Relaxed surfaces of Mo2Co3Si (P63/mmc)

Miller indices refer to the conventional cell with roughly a = 4.7 Å, c = 7.3 Å. A slab's termination, or an adsorbate's site, needn't be the most stable one. Unless it was free, the lattice is the bulk crystal's, which may come from another functional.

A (0001) slab (12 Co, 8 Mo and 4 Si atoms), relaxed in PBEsol with the first 8 atoms held:
24
Lattice="4.7107 0 0 -2.3554 4.0796 0 0 0 27.8635" pbc="T T F"
Mo 2.355 1.36 12.284
Si 0 0 12.773
Mo 0 2.72 13.262
Co 1.211 0.699 14.601
Co 3.5 0.699 14.601
Co 2.355 2.681 14.601
Mo 0 2.72 15.94
Si 0 0 16.429
Co 1.199 0.692 7.434
Co 3.511 0.692 7.434
Co 2.355 2.695 7.434
Mo 0 2.72 8.491
Si 0 0 9.185
Mo 2.355 1.36 9.608
Co 0 1.407 10.926
Co -1.137 3.376 10.926
Co 1.137 3.376 10.926
Mo 2.355 1.36 16.955
Co 0 1.376 18.294
Co -1.163 3.391 18.294
Co 1.163 3.391 18.294
Mo 2.355 1.36 19.599
Si 0 0 20.257
Mo 0 2.72 20.313

A (11-20) slab (30 Co, 20 Mo and 10 Si atoms), relaxed in PBEsol:
60
Lattice="7.3111 0 0 0 8.1592 0 0 0 26.2906" pbc="T T F"
Co 1.828 3.87 7.415
Co 5.483 4.289 7.415
Si 0 0 8.423
Si 3.656 0 8.423
Co 1.828 1.456 8.412
Co 5.483 6.703 8.412
Mo 4.034 2.7 8.602
Mo 6.932 2.7 8.602
Mo 0.379 5.459 8.602
Mo 3.277 5.459 8.602
Co 5.483 0.732 9.531
Co 1.828 7.427 9.531
Co 1.828 3.397 9.602
Co 5.483 4.762 9.602
Mo 0.489 1.339 10.809
Mo 3.166 1.339 10.809
Co 5.483 2.679 10.764
Co 1.828 5.48 10.764
Mo 4.145 6.82 10.809
Mo 6.822 6.82 10.809
Si 0 4.08 10.884
Si 3.656 4.08 10.884
Co 5.483 0.693 11.903
Co 1.828 7.466 11.903
Co 1.828 3.372 11.998
Co 5.483 4.787 11.998
Si 0 0 13.145
Si 3.656 0 13.145
Co 1.828 1.387 13.145
Mo 4.149 2.696 13.145
Mo 6.818 2.696 13.145
Mo 0.493 5.464 13.145
Mo 3.162 5.464 13.145
Co 5.483 6.772 13.145
Co 1.828 3.372 14.292
Co 5.483 4.787 14.292
Co 5.483 0.693 14.388
Co 1.828 7.466 14.388
Si 0 4.08 15.406
Si 3.656 4.08 15.406
Mo 0.489 1.339 15.482
Mo 3.166 1.339 15.482
Co 5.483 2.679 15.527
Co 1.828 5.48 15.527
Mo 4.145 6.82 15.482
Mo 6.822 6.82 15.482
Co 1.828 3.397 16.689
Co 5.483 4.762 16.689
Co 5.483 0.732 16.759
Co 1.828 7.427 16.759
Mo 4.034 2.7 17.688
Mo 6.932 2.7 17.688
Mo 0.379 5.459 17.688
Mo 3.277 5.459 17.688
Si 0 0 17.868
Si 3.656 0 17.868
Co 1.828 1.456 17.878
Co 5.483 6.703 17.878
Co 1.828 3.87 18.875
Co 5.483 4.289 18.875

A (11-22) slab (36 Co, 24 Mo and 12 Si atoms), relaxed in PBEsol:
72
Lattice="8.1592 0 0 0 8.6973 0 0 0 26.4597" pbc="T T F"
Co 1.419 4.628 7.463
Si 0.015 6.227 8.195
Mo 6.693 1.368 8.304
Si 3.987 1.764 8.269
Co 7.548 3.994 8.279
Co 3.414 4.082 8.29
Mo 5.497 5.654 8.328
Co 4.571 8.277 8.255
Co 0.791 8.543 8.303
Mo 1.378 2.252 8.627
Mo 2.694 6.511 8.656
Co 6.745 7.732 9.092
Co 5.484 3.309 9.166
Mo 2.727 0.076 10.042
Mo 1.35 4.418 10.034
Co 7.458 2.702 10.215
Co 0.677 7.01 10.229
Co 4.802 7.053 10.212
Si 0.014 0.478 10.32
Co 3.396 2.67 10.277
Si 4.069 4.827 10.345
Mo 5.436 0.874 10.513
Mo 6.81 5.219 10.523
Co 1.395 2.053 11.216
Co 2.685 6.406 11.207
Mo 5.45 3.17 11.977
Mo 6.788 7.528 11.973
Co 3.369 1.426 12.205
Co 0.701 5.79 12.187
Co 7.456 1.406 12.264
Si 0.009 3.588 12.268
Co 4.786 5.758 12.27
Si 4.072 7.933 12.269
Mo 2.715 3.996 12.533
Mo 1.358 8.343 12.517
Co 5.473 0.783 13.233
Co 6.766 5.131 13.227
Mo 1.365 1.917 13.927
Mo 2.721 6.268 13.943
Co 7.453 0.155 14.19
Si 4.071 2.325 14.192
Co 4.782 4.507 14.195
Si 0.008 6.678 14.191
Co 3.379 0.123 14.273
Co 0.711 4.487 14.255
Mo 6.789 2.743 14.482
Mo 5.451 7.083 14.487
Co 2.685 3.861 15.244
Co 1.395 8.204 15.252
Mo 5.429 0.694 15.936
Mo 6.802 5.039 15.947
Si 0.011 1.086 16.115
Si 4.066 5.435 16.14
Co 0.684 3.243 16.183
Co 4.781 3.211 16.244
Co 3.403 7.601 16.23
Co 7.437 7.557 16.248
Mo 2.73 1.496 16.426
Mo 1.353 5.837 16.418
Co 6.755 2.604 17.294
Co 5.494 6.879 17.367
Mo 2.701 3.661 17.832
Mo 1.386 8.099 17.804
Mo 6.742 0.259 18.132
Co 0.665 1.832 18.169
Co 4.691 1.919 18.18
Si 0.093 4.149 18.191
Mo 5.546 4.545 18.155
Co 3.289 6.068 18.157
Co 7.668 6.333 18.204
Si 4.064 8.384 18.265
Co 2.661 1.285 18.997

A (10-12) slab (24 Co, 16 Mo and 8 Si atoms), relaxed in PBEsol:
48
Lattice="4.7107 0 0 0 10.9556 0 0 0 25.2909" pbc="T T F"
Co 1.175 0.197 7.724
Co 3.536 0.197 7.724
Mo 0 2.458 7.694
Co 0 5.152 8.177
Mo 2.355 8.725 8.233
Si 0 7.323 8.417
Si 2.355 1.875 8.589
Co 0 9.564 8.878
Mo 2.355 5.878 9.182
Co 1.153 3.629 9.455
Co 3.558 3.629 9.455
Mo 0 1.088 9.854
Mo 2.355 10.422 10.044
Co 1.2 7.994 10.318
Co 3.511 7.994 10.318
Co 2.355 2.021 10.849
Mo 0 5.637 10.754
Si 2.355 4.252 11.348
Si 0 9.723 11.279
Co 2.355 6.539 11.68
Mo 0 2.961 11.814
Co 1.213 0.529 12.187
Co 3.498 0.529 12.187
Mo 2.355 9.042 12.505
Mo 0 7.435 12.786
Co 1.142 4.994 13.104
Co 3.568 4.994 13.104
Mo 2.355 2.561 13.477
Co 0 9.939 13.61
Si 0 1.27 13.943
Si 2.355 6.755 14.012
Co 0 3.502 14.442
Mo 2.355 10.841 14.537
Co 1.155 8.484 14.973
Co 3.555 8.484 14.973
Mo 0 6.056 15.247
Mo 2.355 4.435 15.437
Co 1.203 1.894 15.836
Co 3.508 1.894 15.836
Mo 0 10.6 16.109
Co 2.355 6.914 16.413
Si 0 3.647 16.702
Si 2.355 9.154 16.873
Co 2.355 0.37 17.114
Mo 0 7.753 17.058
Mo 2.355 3.064 17.597
Co 1.18 5.326 17.567
Co 3.53 5.326 17.567

A (10-11) slab (18 Co, 12 Mo and 6 Si atoms), relaxed in PBEsol with the first 12 atoms held:
36
Lattice="4.7107 0 0 2.3554 8.3723 0 0 0 24.6738" pbc="T T F"
Mo 4.711 0.115 10.853
Co 1.145 2.46 11.404
Co 3.566 2.46 11.404
Si 2.355 4.397 11.685
Co 3.566 6.333 11.965
Co 5.855 6.333 11.965
Mo 2.355 0.306 12.517
Co 4.711 1.494 13.136
Mo 4.711 4.161 13.11
Si 2.355 7.589 13.466
Mo 2.355 2.644 13.821
Co 2.355 5.311 13.796
Mo 2.355 2.15 7.61
Co 3.568 4.378 7.882
Co 5.853 4.378 7.882
Si 4.711 6.395 8.127
Co 1.13 0.035 8.421
Co 3.581 0.035 8.421
Mo 4.711 2.303 8.931
Mo 2.355 6.119 9.46
Co 2.355 3.481 9.596
Si 2.355 1.166 9.991
Co 4.711 7.273 10.205
Mo 4.711 4.627 10.313
Mo 4.711 6.553 14.382
Co 1.212 0.472 15.025
Co 3.499 0.472 15.025
Si 4.711 2.449 15.128
Co 3.497 4.362 15.614
Co 5.925 4.362 15.614
Mo 2.355 6.698 15.982
Mo 2.355 2.278 16.457
Si 4.711 5.696 16.939
Co 4.711 7.924 16.852
Mo 4.711 0.636 17.154
Co 4.711 3.033 17.245

A (10-10) slab (18 Co, 12 Mo and 6 Si atoms), relaxed in PBEsol:
36
Lattice="4.7107 0 0 0 7.3111 0 0 0 25.5354" pbc="T T F"
Co 2.355 5.483 7.275
Mo 0 4.256 7.532
Mo 0 6.71 7.532
Co 1.119 1.828 8.007
Co 3.592 1.828 8.007
Si 2.355 0.007 8.655
Si 2.355 3.649 8.655
Co 1.163 5.483 9.384
Co 3.548 5.483 9.384
Mo 0 0.494 10.049
Mo 0 3.161 10.049
Co 2.355 1.828 10.065
Mo 2.355 4.116 11.428
Co 0 5.483 11.357
Mo 2.355 6.851 11.428
Co 1.209 1.828 12.073
Co 3.501 1.828 12.073
Si 0 0 12.768
Si 0 3.656 12.768
Co 1.209 5.483 13.463
Co 3.501 5.483 13.463
Mo 2.355 0.46 14.108
Mo 2.355 3.195 14.108
Co 0 1.828 14.178
Mo 0 4.15 15.487
Co 2.355 5.483 15.47
Mo 0 6.817 15.487
Co 1.163 1.828 16.152
Co 3.548 1.828 16.152
Si 2.355 3.663 16.881
Si 2.355 7.304 16.881
Co 1.119 5.483 17.528
Co 3.592 5.483 17.528
Mo 0 0.601 18.003
Mo 0 3.055 18.003
Co 2.355 1.828 18.26

A (10-13) slab (30 Co, 20 Mo and 10 Si atoms), relaxed in PBEsol with the first 20 atoms held:
60
Lattice="4.7107 0 0 2.3554 14.2563 0 0 0 24.8469" pbc="T T F"
Mo 2.355 9.837 10.499
Co 3.5 12.291 10.593
Co 5.922 12.291 10.593
Mo 2.355 0.456 10.706
Co 4.711 4.012 11.28
Si 2.355 7.252 11.474
Co 4.711 10.491 11.668
Mo 2.355 14.047 12.243
Co 1.211 2.212 12.356
Co 3.5 2.212 12.356
Mo 2.355 4.666 12.449
Si 4.711 12.629 12.52
Mo 4.711 6.335 12.592
Co 3.566 8.789 12.685
Co 5.855 8.789 12.685
Mo 2.355 11.21 12.798
Co 2.355 0.51 13.373
Si 4.711 3.749 13.567
Co 2.355 6.989 13.76
Mo 4.711 10.545 14.335
Si 2.355 14.042 7.414
Co 2.355 3.342 7.7
Si 2.355 5.443 8.238
Co 3.523 9.294 8.239
Co 5.898 9.294 8.239
Mo 4.711 6.812 8.309
Mo 2.355 11.639 8.432
Co 1.206 1.531 8.471
Co 3.505 1.531 8.471
Mo 4.711 13.439 8.514
Mo 4.711 3.91 8.674
Co 2.355 7.543 9.113
Si 4.711 10.853 9.292
Co 2.355 14.006 9.637
Mo 2.355 3.28 10.159
Co 1.152 5.72 10.232
Co 3.559 5.72 10.232
Si 4.711 1.874 10.426
Mo 4.711 8.161 10.378
Co 3.502 12.926 14.451
Co 5.919 12.926 14.451
Mo 4.711 1.196 14.55
Si 2.355 9.152 14.57
Mo 2.355 2.853 14.658
Co 1.201 5.291 14.81
Co 3.509 5.291 14.81
Mo 4.711 7.735 14.909
Si 2.355 0.202 15.69
Co 2.355 11.287 15.72
Co 4.711 3.471 15.941
Mo 2.355 7.077 16.379
Mo 4.711 11.856 16.43
Co 3.548 9.418 16.47
Co 5.873 9.418 16.47
Mo 2.355 13.71 16.513
Mo 2.355 4.209 16.744
Co 1.174 1.725 16.813
Co 3.537 1.725 16.813
Si 4.711 5.57 16.806
Co 4.711 7.66 17.374

A (20-21) slab (36 Co, 24 Mo and 12 Si atoms), relaxed in PBEsol with the first 26 atoms held:
72
Lattice="4.7107 0 0 2.3554 15.1807 0 0 0 25.9097" pbc="T T F"
Si 2.355 2.425 10.761
Mo 2.355 14.19 11.22
Mo 4.711 10.303 11.547
Co 2.355 0.288 11.616
Co 3.566 7.894 11.561
Co 5.855 7.894 11.561
Si 2.355 5.946 11.743
Mo 4.711 1.588 11.939
Co 1.145 3.997 11.925
Co 3.566 3.997 11.925
Co 2.355 11.603 11.87
Mo 4.711 12.882 12.267
Si 2.355 9.467 12.725
Mo 4.711 6.051 13.184
Mo 2.355 2.165 13.512
Co 3.566 14.936 13.526
Co 5.855 14.936 13.526
Co 2.355 7.331 13.581
Si 2.355 12.988 13.708
Co 4.711 3.465 13.835
Mo 4.711 8.63 13.904
Co 3.566 11.04 13.89
Co 5.855 11.04 13.89
Mo 2.355 4.744 14.231
Si 4.711 1.328 14.69
Mo 4.711 13.094 15.149
Mo 2.355 0.121 7.55
Co 4.711 1.444 7.607
Co 3.47 8.955 7.691
Co 5.952 8.955 7.691
Si 4.711 6.984 7.862
Mo 2.355 11.393 7.856
Co 4.711 12.829 7.887
Co 1.151 4.976 8.017
Co 3.56 4.976 8.017
Mo 2.355 2.684 8.161
Mo 2.355 14.021 8.427
Si 4.711 10.576 8.696
Mo 2.355 7.078 9.128
Co 1.136 0.875 9.567
Co 3.575 0.875 9.567
Mo 4.711 3.246 9.573
Co 4.711 8.453 9.657
Si 4.711 14.062 9.85
Co 2.355 4.578 9.9
Co 3.504 12.118 9.914
Co 5.918 12.118 9.914
Mo 2.355 9.712 9.995
Mo 4.711 5.847 10.341
Co 1.205 6.822 15.529
Co 3.506 6.822 15.529
Mo 2.355 9.214 15.456
Si 4.711 4.886 15.589
Co 2.355 14.366 15.558
Mo 2.355 0.533 15.83
Co 4.711 10.457 15.785
Co 1.212 2.907 15.895
Co 3.499 2.907 15.895
Mo 2.355 11.756 16.257
Si 4.711 8.359 16.742
Mo 2.355 4.993 17.021
Mo 4.711 1.053 17.401
Co 3.516 13.871 17.441
Co 5.906 13.871 17.441
Co 4.711 6.129 17.563
Mo 2.355 7.522 17.609
Si 4.711 11.923 17.559
Co 3.469 9.966 17.766
Co 5.953 9.966 17.766
Co 2.355 2.489 17.878
Mo 4.711 3.675 17.905
Si 2.355 0.347 18.418

A (11-21) slab (30 Co, 20 Mo and 10 Si atoms), relaxed in PBEsol with the first 21 atoms held:
60
Lattice="8.1592 0 0 4.0796 7.6812 0 0 0 25.7579" pbc="T T F"
Mo 5.439 5.049 11.063
Si 8.159 5.514 11.213
Mo 10.879 5.98 11.363
Co 3.381 3.424 11.742
Co 7.46 3.403 11.805
Co 6.761 7.254 11.774
Mo 6.799 0.847 12.184
Si 4.08 1.313 12.334
Mo 1.36 1.778 12.484
Co 5.478 3.052 12.895
Co 4.779 6.903 12.863
Co 8.858 6.883 12.926
Mo 9.519 4.327 13.305
Si 4.08 4.792 13.455
Mo 6.799 5.258 13.605
Co 3.381 2.681 14.047
Co 7.46 2.701 13.984
Co 10.841 6.532 14.016
Mo 2.72 0.125 14.426
Si 8.159 0.59 14.576
Mo 5.439 1.056 14.726
Co 2.66 1.111 7.45
Co 7.946 4.728 7.392
Si 4.115 2.781 7.837
Mo 6.701 2.313 8.004
Mo 9.54 3.124 8.172
Co 4.687 0.625 8.395
Co 0.665 0.795 8.411
Co 5.539 4.502 8.399
Mo 9.452 5.831 8.974
Si 4.115 6.226 8.959
Mo 6.723 6.681 9.108
Co 6.752 0.235 9.412
Co 7.474 4.143 9.501
Co 3.368 4.157 9.45
Mo 2.741 1.536 9.996
Si 8.149 2.007 10.196
Mo 5.441 2.445 10.24
Co 9.569 3.76 10.626
Co 8.849 7.622 10.596
Co 4.769 7.596 10.672
Co 8.841 6.191 15.126
Co 1.406 2.346 15.151
Co 4.788 6.157 15.203
Mo 5.436 3.673 15.559
Si 8.142 4.109 15.606
Mo 2.737 4.568 15.797
Co 3.364 1.914 16.328
Co 7.462 1.986 16.288
Co 6.757 5.835 16.442
Mo 10.798 7.143 16.579
Mo 1.311 0.299 16.819
Si 8.194 7.525 16.863
Co 5.508 1.625 17.372
Co 8.952 5.227 17.388
Co 4.607 5.525 17.414
Mo 9.478 2.901 17.579
Mo 6.613 3.779 17.81
Si 4.008 3.389 17.88
Co 7.867 1.304 18.378

A (21-30) slab (42 Co, 28 Mo and 14 Si atoms), relaxed in PBEsol:
84
Lattice="7.3111 0 0 0 12.4634 0 0 0 24.8596" pbc="T T F"
Co 5.483 4.912 7.485
Co 1.828 4.488 7.624
Co 1.828 10.217 7.585
Mo 3.975 11.431 7.606
Mo 6.992 11.431 7.606
Si 3.672 8.806 7.814
Si 7.295 8.806 7.814
Co 5.483 1.521 7.973
Co 5.483 7.418 8.045
Co 1.828 12.389 8.297
Mo 0.38 6.243 8.502
Mo 3.276 6.243 8.502
Co 5.483 9.781 8.772
Co 1.828 2.321 9.001
Mo 4.083 3.573 8.959
Mo 6.884 3.573 8.959
Co 1.828 8.333 9.026
Si 3.663 0.951 9.282
Si 7.304 0.951 9.282
Co 5.483 12.006 9.521
Co 5.483 5.77 9.597
Co 1.828 4.437 9.871
Mo 0.468 10.66 9.878
Mo 3.188 10.66 9.878
Co 5.483 1.814 10.359
Mo 4.146 8.022 10.417
Mo 6.821 8.022 10.417
Co 1.828 0.48 10.619
Co 1.828 6.703 10.644
Si 0.005 5.349 10.992
Si 3.651 5.349 10.992
Co 5.483 3.973 11.131
Co 5.483 10.264 11.081
Co 1.828 8.867 11.347
Mo 0.492 2.661 11.386
Mo 3.163 2.661 11.386
Mo 4.138 12.449 11.886
Mo 6.828 12.449 11.886
Co 5.483 6.266 11.953
Co 1.828 11.165 12.142
Co 1.828 4.88 12.246
Si 0 9.793 12.43
Si 3.656 9.793 12.43
Co 5.483 2.242 12.613
Co 5.483 8.42 12.717
Co 1.828 0.856 12.907
Mo 0.483 7.137 12.973
Mo 3.173 7.137 12.973
Mo 4.148 4.461 13.474
Mo 6.819 4.461 13.474
Co 5.483 10.718 13.513
Co 1.828 3.149 13.729
Co 1.828 9.321 13.779
Si 3.661 1.773 13.868
Si 7.306 1.773 13.868
Co 5.483 0.419 14.216
Co 5.483 6.642 14.24
Mo 0.49 11.564 14.442
Mo 3.165 11.564 14.442
Co 1.828 5.308 14.5
Co 5.483 2.685 14.989
Mo 4.123 8.925 14.982
Mo 6.843 8.925 14.982
Co 1.828 1.352 15.263
Co 1.828 7.58 15.339
Si 0.007 6.171 15.578
Si 3.649 6.171 15.578
Co 5.483 11.252 15.833
Mo 0.427 3.549 15.9
Mo 3.228 3.549 15.9
Co 5.483 4.801 15.859
Co 1.828 9.804 16.088
Mo 4.036 0.879 16.358
Mo 6.931 0.879 16.358
Co 5.483 7.196 16.563
Co 1.828 12.167 16.815
Co 1.828 5.601 16.886
Si 0.016 10.779 17.046
Si 3.639 10.779 17.046
Co 5.483 2.634 17.236
Mo 0.32 8.154 17.253
Mo 3.336 8.154 17.253
Co 5.483 9.368 17.275
Co 1.828 2.209 17.375

A (20-23) slab (42 Co, 28 Mo and 14 Si atoms), relaxed in PBEsol with the first 36 atoms held:
84
Lattice="4.7107 0 0 2.3554 19.0683 0 0 0 25.9589" pbc="T T F"
Co 3.5 13.063 10.848
Co 5.922 13.063 10.848
Co 2.355 3.492 10.892
Si 2.355 5.791 10.993
Co 2.355 8.09 11.094
Co 3.566 17.588 11.138
Co 5.855 17.588 11.138
Mo 2.355 10.715 11.568
Mo 4.711 4.543 11.722
Si 4.711 0.37 11.775
Mo 2.355 15.264 11.828
Mo 4.711 9.092 11.983
Co 1.211 2.22 12.412
Co 3.5 2.22 12.412
Co 4.711 11.717 12.456
Si 4.711 14.016 12.557
Co 1.145 6.744 12.702
Co 3.566 6.744 12.702
Co 4.711 16.315 12.658
Mo 4.711 18.94 13.132
Si 2.355 8.594 13.339
Mo 2.355 12.768 13.286
Mo 2.355 4.421 13.392
Mo 2.355 17.317 13.547
Co 4.711 0.874 14.02
Co 3.566 10.445 13.976
Co 5.855 10.445 13.976
Si 4.711 3.173 14.121
Co 4.711 5.472 14.222
Co 3.5 14.969 14.266
Co 5.922 14.969 14.266
Mo 4.711 8.097 14.696
Mo 2.355 1.925 14.85
Si 4.711 16.819 14.903
Mo 4.711 12.646 14.957
Mo 2.355 6.474 15.111
Mo 4.711 3.423 7.696
Si 4.711 8.54 7.826
Co 4.711 6.355 7.855
Co 1.174 1.219 8.065
Co 3.536 1.219 8.065
Co 4.711 10.95 8.113
Si 2.355 3.015 8.67
Mo 2.355 7.097 8.724
Mo 4.711 13.308 8.704
Mo 4.711 17.967 8.932
Mo 2.355 11.566 9.048
Co 1.154 4.886 9.231
Co 3.557 4.886 9.231
Co 2.355 14.296 9.212
Si 2.355 16.54 9.404
Co 2.355 18.852 9.426
Co 1.216 9.359 9.511
Co 3.495 9.359 9.511
Mo 4.711 2.426 10.027
Mo 4.711 15.365 10.2
Mo 4.711 7.016 10.318
Si 4.711 11.157 10.314
Mo 2.355 0.846 10.457
Co 2.355 9.066 15.583
Si 2.355 11.429 15.607
Co 3.508 18.689 15.575
Co 5.913 18.689 15.575
Co 2.355 13.69 15.814
Co 1.2 4.091 15.88
Co 3.511 4.091 15.88
Mo 2.355 16.309 16.189
Mo 4.711 1.864 16.439
Mo 4.711 10.177 16.433
Si 4.711 5.966 16.48
Mo 4.711 14.675 16.72
Co 1.162 7.824 17.139
Co 3.549 7.824 17.139
Co 4.711 17.345 17.205
Co 2.355 2.735 17.327
Si 2.355 0.551 17.357
Mo 2.355 5.564 17.437
Co 3.579 12.248 17.361
Co 5.842 12.248 17.361
Mo 2.355 9.978 17.747
Mo 2.355 18.207 17.759
Si 2.355 14.13 18.009
Co 3.543 15.973 18.551
Co 5.879 15.973 18.551

A (11-23) slab (42 Co, 28 Mo and 14 Si atoms), relaxed in PBEsol with the first 31 atoms held:
84
Lattice="8.1592 0 0 4.0796 10.1677 0 0 0 26.0956" pbc="T T F"
Mo 5.439 1.632 10.844
Si 8.159 1.983 11.184
Mo 2.72 2.335 11.524
Co 4.779 4.093 11.631
Co 8.858 4.139 11.584
Co 9.557 9.2 11.608
Mo 6.799 5.897 11.691
Si 4.08 6.249 12.031
Mo 9.519 6.6 12.371
Co 3.381 8.405 12.431
Co 6.761 3.298 12.454
Co 7.46 8.359 12.478
Mo 5.439 10.163 12.538
Si 4.08 0.347 12.878
Mo 6.799 0.698 13.218
Co 4.779 2.502 13.277
Co 8.858 2.456 13.325
Co 5.478 7.563 13.301
Mo 2.72 4.26 13.385
Si 8.159 4.612 13.725
Co 2.681 1.661 14.148
Mo 5.439 4.964 14.065
Co 7.46 6.768 14.124
Co 3.381 6.722 14.172
Mo 9.519 8.526 14.232
Si 4.08 8.877 14.571
Mo 6.799 9.229 14.911
Co 4.779 0.819 15.019
Co 0.699 0.865 14.971
Co 9.557 5.926 14.995
Mo 6.799 2.623 15.078
Co 7.553 3.239 7.434
Co 3.279 3.412 7.499
Co 10.807 8.216 7.548
Mo 1.413 1.459 7.56
Mo 5.549 4.895 7.728
Si 8.253 5.306 7.774
Co 5.451 2.449 8.186
Mo 2.708 5.633 8.231
Co 4.688 7.354 8.187
Co 8.827 7.522 8.245
Mo 6.762 9.075 8.539
Si 4.13 9.542 8.572
Co 3.442 1.399 8.835
Co 7.434 1.502 8.947
Co 6.747 6.589 8.988
Mo 9.533 9.9 9.043
Mo 1.345 3.264 9.201
Si 4.055 3.573 9.57
Mo 6.8 3.91 9.817
Co 1.407 0.706 9.893
Co 4.777 5.769 9.872
Co 8.833 5.751 9.933
Mo 10.882 7.504 10.02
Si 8.174 7.868 10.394
Co 2.674 4.953 10.741
Mo 5.427 8.214 10.659
Co 11.546 9.985 10.73
Co 7.481 10.066 10.691
Si 4.065 2.987 15.382
Mo 1.357 3.355 15.743
Co 6.77 0.023 15.832
Co 3.392 5.116 15.828
Co 7.446 5.075 15.868
Mo 5.445 6.932 15.93
Si 8.153 7.261 16.216
Mo 10.887 7.622 16.547
Co 8.864 9.365 16.627
Mo 2.705 0.964 16.777
Co 5.483 4.257 16.795
Co 4.803 9.362 16.779
Si 8.091 1.321 17.159
Mo 5.422 1.73 17.291
Co 3.379 3.371 17.523
Mo 9.516 5.268 17.515
Co 7.571 3.52 17.562
Co 6.78 8.491 17.627
Si 3.98 5.589 17.976
Mo 6.684 5.994 18.015
Co 1.419 2.62 18.216
Mo 10.791 9.452 18.229
Co 8.963 7.578 18.299
Co 4.662 7.671 18.324
Si 8.252 9.969 18.678

A (10-13) slab (60 Co, 40 Mo and 20 Si atoms), relaxed in PBEsol:
120
Lattice="4.7107 0 0 0 28.5125 0 0 0 25.0409" pbc="T T F"
Si 0 28.294 7.429
Co 2.355 3.324 7.697
Co 0 17.586 7.684
Si 2.355 5.43 8.208
Co 1.183 9.278 8.213
Co 3.528 9.278 8.213
Si 0 19.682 8.223
Co 1.168 23.534 8.235
Co 3.542 23.534 8.235
Mo 0 6.788 8.285
Mo 2.355 21.05 8.304
Mo 0 25.892 8.444
Co 1.207 1.522 8.482
Co 3.504 1.522 8.482
Mo 2.355 11.556 8.516
Mo 2.355 27.687 8.515
Mo 0 13.412 8.624
Co 1.163 15.84 8.594
Co 3.548 15.84 8.594
Mo 0 3.899 8.667
Mo 2.355 18.171 8.668
Co 2.355 7.532 9.088
Co 0 21.78 9.1
Si 0 10.817 9.305
Co 2.355 13.975 9.326
Si 2.355 25.109 9.276
Co 0 28.249 9.653
Mo 2.355 3.284 10.167
Co 1.154 5.715 10.207
Co 3.557 5.715 10.207
Mo 0 17.524 10.158
Co 1.198 19.96 10.226
Co 3.512 19.96 10.226
Si 0 1.864 10.424
Mo 0 8.155 10.36
Mo 2.355 22.404 10.389
Mo 2.355 9.812 10.486
Si 2.355 16.102 10.488
Mo 0 24.059 10.476
Co 1.21 12.329 10.588
Co 3.501 12.329 10.588
Co 1.146 26.533 10.61
Co 3.565 26.533 10.61
Mo 2.355 0.434 10.71
Mo 0 14.688 10.756
Co 0 4.023 11.259
Co 2.355 18.261 11.266
Si 2.355 7.245 11.458
Si 0 21.5 11.47
Co 0 10.503 11.604
Co 2.355 24.729 11.618
Mo 2.355 14.033 12.208
Co 1.208 2.218 12.339
Co 3.503 2.218 12.339
Mo 0 28.311 12.283
Co 1.143 16.458 12.374
Co 3.568 16.458 12.374
Mo 2.355 4.686 12.494
Mo 0 6.326 12.522
Si 0 12.629 12.52
Mo 0 18.931 12.518
Mo 2.355 20.572 12.547
Si 2.355 26.885 12.52
Co 1.143 8.8 12.666
Co 3.568 8.8 12.666
Co 1.208 23.039 12.702
Co 3.503 23.039 12.702
Mo 2.355 11.224 12.833
Mo 0 25.458 12.758
Co 2.355 0.528 13.423
Co 0 14.755 13.437
Si 0 3.757 13.571
Si 2.355 18.013 13.583
Co 2.355 6.996 13.775
Co 0 21.235 13.782
Mo 0 10.57 14.285
Mo 2.355 24.824 14.33
Co 1.146 27.237 14.431
Co 3.565 27.237 14.431
Co 1.21 12.928 14.453
Co 3.501 12.928 14.453
Mo 0 1.199 14.564
Si 2.355 9.156 14.553
Mo 2.355 15.445 14.555
Si 0 23.393 14.616
Mo 2.355 2.854 14.652
Mo 0 17.102 14.681
Co 1.198 5.298 14.814
Co 3.512 5.298 14.814
Co 1.154 19.542 14.834
Co 3.557 19.542 14.834
Mo 0 7.733 14.883
Mo 2.355 21.974 14.874
Co 0 25.52 15.387
Co 2.355 11.283 15.715
Si 0 14.44 15.736
Si 2.355 0.148 15.765
Co 0 3.477 15.941
Co 2.355 17.726 15.953
Mo 2.355 7.087 16.373
Co 1.163 9.417 16.447
Co 3.548 9.417 16.447
Mo 0 11.845 16.417
Mo 0 21.359 16.374
Mo 2.355 13.702 16.525
Mo 2.355 26.082 16.526
Co 1.207 23.735 16.559
Co 3.504 23.735 16.559
Mo 0 27.878 16.597
Mo 2.355 4.207 16.737
Co 1.168 1.724 16.806
Co 3.542 1.724 16.806
Si 0 5.575 16.818
Co 1.183 15.979 16.827
Co 3.528 15.979 16.827
Mo 0 18.469 16.756
Si 2.355 19.827 16.833
Co 2.355 21.933 17.344
Co 0 7.672 17.357
Si 0 25.475 17.612
